Relaxed structures from a DFT study of SiFI adsorbed on Si-terminated ZrSi2(021) (axes c < a < b)

They can include metastable forms and reference structures, such as a clean host or a free molecule. Learned potentials proposed many of the starting structures, and made any amorphous part.

A slab (FISi37Zr18), relaxed in rev-vdW-DF2 with the first 30 atoms held:
57
Lattice="9.9472 0 0 -3.7619 9.2084 0 0 0 25" pbc="T T F"
Si 2.498 0.55 6
Si 4.559 3.619 6
Si 6.621 6.689 6
Si 7.399 1.712 6.352
Si -0.487 4.781 6.352
Si 1.575 7.851 6.352
Zr 9.669 0.187 7.045
Zr 1.783 3.256 7.045
Zr 3.845 6.326 7.045
Zr 4.782 1.242 7.301
Zr 6.844 4.311 7.301
Zr -1.041 7.381 7.301
Si -0.833 2.787 7.994
Si 1.229 5.856 7.994
Si 3.291 8.926 7.994
Si 2.007 0.879 8.345
Si 4.068 3.949 8.345
Si 6.13 7.018 8.345
Si 5.917 2.707 9.291
Si -1.969 5.777 9.291
Si 0.093 8.846 9.291
Si 8.756 0.8 9.642
Si 0.871 3.869 9.642
Si 2.932 6.939 9.642
Zr 3.141 2.345 10.335
Zr 5.202 5.414 10.335
Zr -2.683 8.484 10.335
Zr 6.14 0.33 10.591
Zr 8.202 3.4 10.591
Zr 0.316 6.469 10.591
Si 0.523 1.877 11.303
Si 2.571 4.946 11.276
Si 4.624 8.016 11.264
Si 7.442 6.116 11.649
Si 3.342 0.005 11.67
Si 5.389 3.05 11.675
Si 7.232 1.827 12.577
Si -0.673 4.903 12.586
Si 1.382 7.984 12.635
Si 4.306 6.053 12.937
Si 2.285 2.968 13.024
Si -3.594 9.05 12.978
Zr 6.604 4.478 13.641
Zr -1.282 7.528 13.605
Zr 4.571 1.429 13.699
Zr 1.664 5.565 13.838
Zr -0.412 2.516 13.874
Zr 3.72 8.639 13.884
Si 1.728 0.96 14.458
Si 3.926 4.195 14.505
Si 5.906 7.117 14.521
Si 7.049 1.974 14.909
Si -0.859 5.056 14.927
Si 1.195 8.031 15.018
Si -0.882 8.818 16.054
I 4.069 1.776 16.849
F -1.397 8.253 17.482

A slab (FISi37Zr18), relaxed in rev-vdW-DF2 with the first 30 atoms held:
57
Lattice="9.9472 0 0 -3.7619 9.2084 0 0 0 25" pbc="T T F"
Si 2.498 0.55 6
Si 4.559 3.619 6
Si 6.621 6.689 6
Si 7.399 1.712 6.352
Si -0.487 4.781 6.352
Si 1.575 7.851 6.352
Zr 9.669 0.187 7.045
Zr 1.783 3.256 7.045
Zr 3.845 6.326 7.045
Zr 4.782 1.242 7.301
Zr 6.844 4.311 7.301
Zr -1.041 7.381 7.301
Si -0.833 2.787 7.994
Si 1.229 5.856 7.994
Si 3.291 8.926 7.994
Si 2.007 0.879 8.345
Si 4.068 3.949 8.345
Si 6.13 7.018 8.345
Si 5.917 2.707 9.291
Si -1.969 5.777 9.291
Si 0.093 8.846 9.291
Si 8.756 0.8 9.642
Si 0.871 3.869 9.642
Si 2.932 6.939 9.642
Zr 3.141 2.345 10.335
Zr 5.202 5.414 10.335
Zr -2.683 8.484 10.335
Zr 6.14 0.33 10.591
Zr 8.202 3.4 10.591
Zr 0.316 6.469 10.591
Si 0.51 1.885 11.276
Si 2.571 4.954 11.276
Si 4.632 8.024 11.291
Si 5.418 3.048 11.655
Si -2.481 6.121 11.667
Si -0.411 9.179 11.655
Si 7.242 1.83 12.585
Si -0.651 4.891 12.571
Si 1.407 7.951 12.585
Si 2.257 2.939 12.918
Si 4.326 6.05 13.015
Si -3.603 9.055 13.015
Zr 4.601 1.364 13.616
Zr 6.62 4.464 13.66
Zr -1.267 7.53 13.66
Zr -0.388 2.512 13.829
Zr 1.652 5.548 13.829
Zr 3.721 8.636 13.884
Si 1.91 1.024 14.47
Si 3.898 3.984 14.471
Si 5.939 7.147 14.567
Si 7.048 1.974 14.928
Si -0.849 5.024 14.906
Si 1.2 8.076 14.928
Si 2.729 2.622 16.044
F 1.687 3.321 17.073
I 4.365 1.521 17.61

A slab (FISi37Zr18), relaxed in rev-vdW-DF2 with the first 30 atoms held:
57
Lattice="9.9472 0 0 -3.7619 9.2084 0 0 0 25" pbc="T T F"
Si 2.498 0.55 6
Si 4.559 3.619 6
Si 6.621 6.689 6
Si 7.399 1.712 6.352
Si -0.487 4.781 6.352
Si 1.575 7.851 6.352
Zr 9.669 0.187 7.045
Zr 1.783 3.256 7.045
Zr 3.845 6.326 7.045
Zr 4.782 1.242 7.301
Zr 6.844 4.311 7.301
Zr -1.041 7.381 7.301
Si -0.833 2.787 7.994
Si 1.229 5.856 7.994
Si 3.291 8.926 7.994
Si 2.007 0.879 8.345
Si 4.068 3.949 8.345
Si 6.13 7.018 8.345
Si 5.917 2.707 9.291
Si -1.969 5.777 9.291
Si 0.093 8.846 9.291
Si 8.756 0.8 9.642
Si 0.871 3.869 9.642
Si 2.932 6.939 9.642
Zr 3.141 2.345 10.335
Zr 5.202 5.414 10.335
Zr -2.683 8.484 10.335
Zr 6.14 0.33 10.591
Zr 8.202 3.4 10.591
Zr 0.316 6.469 10.591
Si 0.5 1.877 11.264
Si 2.585 4.946 11.304
Si 4.633 8.016 11.277
Si -0.443 9.184 11.648
Si 5.404 3.074 11.669
Si -2.496 6.118 11.674
Si 7.205 1.846 12.635
Si -0.654 4.896 12.578
Si 1.389 7.972 12.586
Si -3.58 9.123 12.937
Si 2.229 2.912 12.979
Si 4.346 6.038 13.025
Zr 4.541 1.389 13.604
Zr -1.283 7.547 13.641
Zr 6.632 4.498 13.699
Zr 3.725 8.635 13.838
Zr -0.404 2.501 13.885
Zr 1.649 5.586 13.874
Si 1.782 0.978 14.521
Si 3.789 4.029 14.459
Si 5.988 7.265 14.505
Si -0.839 5.044 14.909
Si 1.202 8.125 14.927
Si 7.016 1.894 15.018
Si 4.94 2.678 16.055
I 6.13 4.852 16.845
F 4.424 2.117 17.482

A slab (FISi37Zr18), relaxed in rev-vdW-DF2 with the first 30 atoms held:
57
Lattice="9.9472 0 0 -3.7619 9.2084 0 0 0 25" pbc="T T F"
Si 2.498 0.55 6
Si 4.559 3.619 6
Si 6.621 6.689 6
Si 7.399 1.712 6.352
Si -0.487 4.781 6.352
Si 1.575 7.851 6.352
Zr 9.669 0.187 7.045
Zr 1.783 3.256 7.045
Zr 3.845 6.326 7.045
Zr 4.782 1.242 7.301
Zr 6.844 4.311 7.301
Zr -1.041 7.381 7.301
Si -0.833 2.787 7.994
Si 1.229 5.856 7.994
Si 3.291 8.926 7.994
Si 2.007 0.879 8.345
Si 4.068 3.949 8.345
Si 6.13 7.018 8.345
Si 5.917 2.707 9.291
Si -1.969 5.777 9.291
Si 0.093 8.846 9.291
Si 8.756 0.8 9.642
Si 0.871 3.869 9.642
Si 2.932 6.939 9.642
Zr 3.141 2.345 10.335
Zr 5.202 5.414 10.335
Zr -2.683 8.484 10.335
Zr 6.14 0.33 10.591
Zr 8.202 3.4 10.591
Zr 0.316 6.469 10.591
Si 0.518 1.878 11.263
Si 2.581 4.949 11.262
Si 4.635 8.022 11.272
Si 3.337 -0.001 11.667
Si 5.386 3.049 11.667
Si -2.481 6.121 11.674
Si 7.187 1.831 12.596
Si -0.635 4.881 12.646
Si 1.384 8.002 12.596
Si 2.238 2.951 12.938
Si 4.338 6.089 12.974
Si -3.634 9.028 12.974
Zr 4.529 1.412 13.715
Zr 6.609 4.475 13.655
Zr -1.282 7.537 13.655
Zr -0.402 2.447 13.833
Zr 1.706 5.586 13.832
Zr 3.704 8.648 13.869
Si 1.793 0.955 14.443
Si 3.917 4.118 14.443
Si 5.932 7.151 14.551
Si 7.035 1.979 14.938
Si 1.19 8.086 14.938
Si -0.92 5.072 15.024
Si 1.081 3.729 15.715
I 3.671 1.989 16.579
F 0.989 3.794 17.333

A slab (FISi37Zr18), relaxed in rev-vdW-DF2 with the first 30 atoms held:
57
Lattice="9.9472 0 0 -3.7619 9.2084 0 0 0 25" pbc="T T F"
Si 2.498 0.55 6
Si 4.559 3.619 6
Si 6.621 6.689 6
Si 7.399 1.712 6.352
Si -0.487 4.781 6.352
Si 1.575 7.851 6.352
Zr 9.669 0.187 7.045
Zr 1.783 3.256 7.045
Zr 3.845 6.326 7.045
Zr 4.782 1.242 7.301
Zr 6.844 4.311 7.301
Zr -1.041 7.381 7.301
Si -0.833 2.787 7.994
Si 1.229 5.856 7.994
Si 3.291 8.926 7.994
Si 2.007 0.879 8.345
Si 4.068 3.949 8.345
Si 6.13 7.018 8.345
Si 5.917 2.707 9.291
Si -1.969 5.777 9.291
Si 0.093 8.846 9.291
Si 8.756 0.8 9.642
Si 0.871 3.869 9.642
Si 2.932 6.939 9.642
Zr 3.141 2.345 10.335
Zr 5.202 5.414 10.335
Zr -2.683 8.484 10.335
Zr 6.14 0.33 10.591
Zr 8.202 3.4 10.591
Zr 0.316 6.469 10.591
Si 0.512 1.895 11.27
Si 2.564 4.946 11.252
Si 4.629 8.032 11.262
Si 5.431 3.02 11.644
Si -2.453 6.106 11.652
Si -0.404 9.191 11.654
Si 7.26 1.792 12.578
Si -0.644 4.878 12.588
Si 1.431 7.965 12.584
Si 4.275 5.948 12.977
Si -3.525 9.15 13.004
Si 2.288 2.921 13.06
Zr 4.593 1.358 13.645
Zr 6.679 4.404 13.624
Zr -1.212 7.537 13.642
Zr 1.643 5.569 13.814
Zr 3.745 8.596 13.841
Zr -0.373 2.489 13.86
Si 6.094 7.047 14.205
Si 4.048 3.992 14.506
Si 1.844 0.993 14.573
Si 7.052 1.936 14.914
Si -0.844 5.032 14.938
Si 1.191 8.102 14.924
Si 2.936 5.337 16.131
I 4.736 7.463 16.557
F 2.957 4.803 17.658
